Relaxed surfaces of Ru7IrO16 (Immm)

Miller indices refer to the conventional cell with roughly a = 6.4 Å, b = 6.4 Å, c = 12.6 Å. A slab's termination, or an adsorbate's site, needn't be the most stable one. Unless it was free, the lattice is the bulk crystal's, which may come from another functional.

A (010) slab with Cl added as an adsorbate (ClIr3O48Ru21), relaxed in RPBE with the first 44 atoms held:
73
Lattice="6.4456 0 0 0 12.5748 0 0 0 23.3764" pbc="T T F"
O 0 4.706 5.97
O 0 7.869 5.97
O 0 1.577 6.055
O 0 10.998 6.055
Ru 0 0 7.132
O 2.005 0 7.149
O 4.44 0 7.149
Ru 0 3.167 7.113
Ru 0 9.408 7.113
O 1.999 3.146 7.153
O 4.447 3.146 7.153
Ir 0 6.287 7.169
O 1.989 6.287 7.181
O 4.456 6.287 7.181
O 1.999 9.429 7.153
O 4.447 9.429 7.153
Ru 3.223 1.571 7.298
Ru 3.223 4.709 7.313
Ru 3.223 7.866 7.313
Ru 3.223 11.004 7.298
O 0 1.56 8.474
O 0 4.686 8.461
O 0 7.889 8.461
O 0 11.014 8.474
O 3.223 1.581 9.198
O 3.223 4.714 9.2
O 3.223 7.861 9.2
O 3.223 10.994 9.198
O 1.238 0 10.438
Ir 3.223 0 10.438
O 5.208 0 10.438
Ru 0 1.576 10.438
O 1.246 3.142 10.438
O 5.2 3.142 10.438
Ru 3.223 3.151 10.438
Ru 0 4.715 10.438
O 1.247 6.287 10.438
Ru 3.223 6.287 10.438
O 5.199 6.287 10.438
Ru 0 7.859 10.438
O 1.246 9.433 10.438
Ru 3.223 9.424 10.438
O 5.2 9.433 10.438
Ru 0 10.999 10.438
O 3.223 1.577 11.704
O 3.223 4.714 11.667
O 3.223 7.861 11.679
O 3.223 10.993 11.669
O 0 1.564 12.384
O 0 4.689 12.408
O 0 7.888 12.416
O 0 11.009 12.396
Ru 3.223 4.703 13.55
Ru 3.222 7.865 13.565
Ru 3.222 11.008 13.564
Ru 3.222 1.567 13.73
Ru 0 3.171 13.746
O 1.997 3.156 13.696
O 4.448 3.156 13.696
Ir 0 6.285 13.705
O 1.99 6.283 13.693
O 4.455 6.283 13.693
O 2 9.431 13.724
O 4.445 9.43 13.725
Ru 0 12.567 13.723
O 1.999 12.561 13.694
O 4.445 12.562 13.694
Ru -0.001 9.411 13.767
O 0 1.577 14.763
O 0 10.998 14.82
O 0 4.702 14.896
O 0 7.868 14.895
Cl 3.222 1.568 16.04
